Relaxed crystal structures

Cu4Sn7S16 (R3m), relaxed in r2SCAN+rVV10:
{"group": "R3m", "cell": {"a": 7.355, "c": 35.914}, "sites": [["Cu", "3a", 0, 0, 0], ["Cu", "3a", 0, 0, 0.1137], ["Cu", "3a", 0, 0, 0.3021], ["Cu", "3a", 0, 0, 0.5973], ["Sn", "3a", 0, 0, 0.8046], ["Sn", "9b", 0.1634, 0.8366, 0.3836], ["Sn", "9b", 0.1661, 0.8339, 0.8869], ["S", "3a", 0, 0, 0.1778], ["S", "3a", 0, 0, 0.4259], ["S", "3a", 0, 0, 0.6776], ["S", "3a", 0, 0, 0.9287], ["S", "9b", 0.1591, 0.8409, 0.2607], ["S", "9b", 0.1618, 0.8382, 0.7601], ["S", "9b", 0.1701, 0.8299, 0.5116], ["S", "9b", 0.1734, 0.8266, 0.0095]]}

Cu4Sn7S16 (R-3m), relaxed in r2SCAN+rVV10:
{"group": "R-3m", "cell": {"a": 7.386, "c": 36.123}, "sites": [["Cu", "6c", 0, 0, 0.2168], ["Cu", "6c", 0, 0, 0.3115], ["Sn", "3a", 0, 0, 0], ["Sn", "18h", 0.1635, 0.8365, 0.5804], ["S", "6c", 0, 0, 0.124], ["S", "6c", 0, 0, 0.3755], ["S", "18h", 0.1615, 0.8385, 0.9578], ["S", "18h", 0.1636, 0.8364, 0.4572]]}

Cu8Sn (I4/mmm), relaxed in r2SCAN+rVV10:
{"group": "I4/mmm", "cell": {"a": 7.743, "c": 3.729}, "sites": [["Cu", "8h", 0.3258, 0.3258, 0], ["Cu", "8i", 0.3411, 0, 0], ["Sn", "2a", 0, 0, 0]]}

Cu5S4 (P3m1), relaxed in r2SCAN+rVV10:
{"group": "P3m1", "cell": {"a": 3.793, "c": 11.672}, "sites": [["S", "1a", 0, 0, 0.0924], ["Cu", "1b", "1/3", "2/3", 0.1493], ["Cu", "1a", 0, 0, 0.3714], ["S", "1b", "1/3", "2/3", 0.3473], ["Cu", "1c", "2/3", "1/3", 0.4695], ["S", "1c", "2/3", "1/3", 0.658], ["Cu", "1a", 0, 0, 0.625], ["Cu", "1c", "2/3", "1/3", 0.8577], ["S", "1a", 0, 0, 0.911]]}
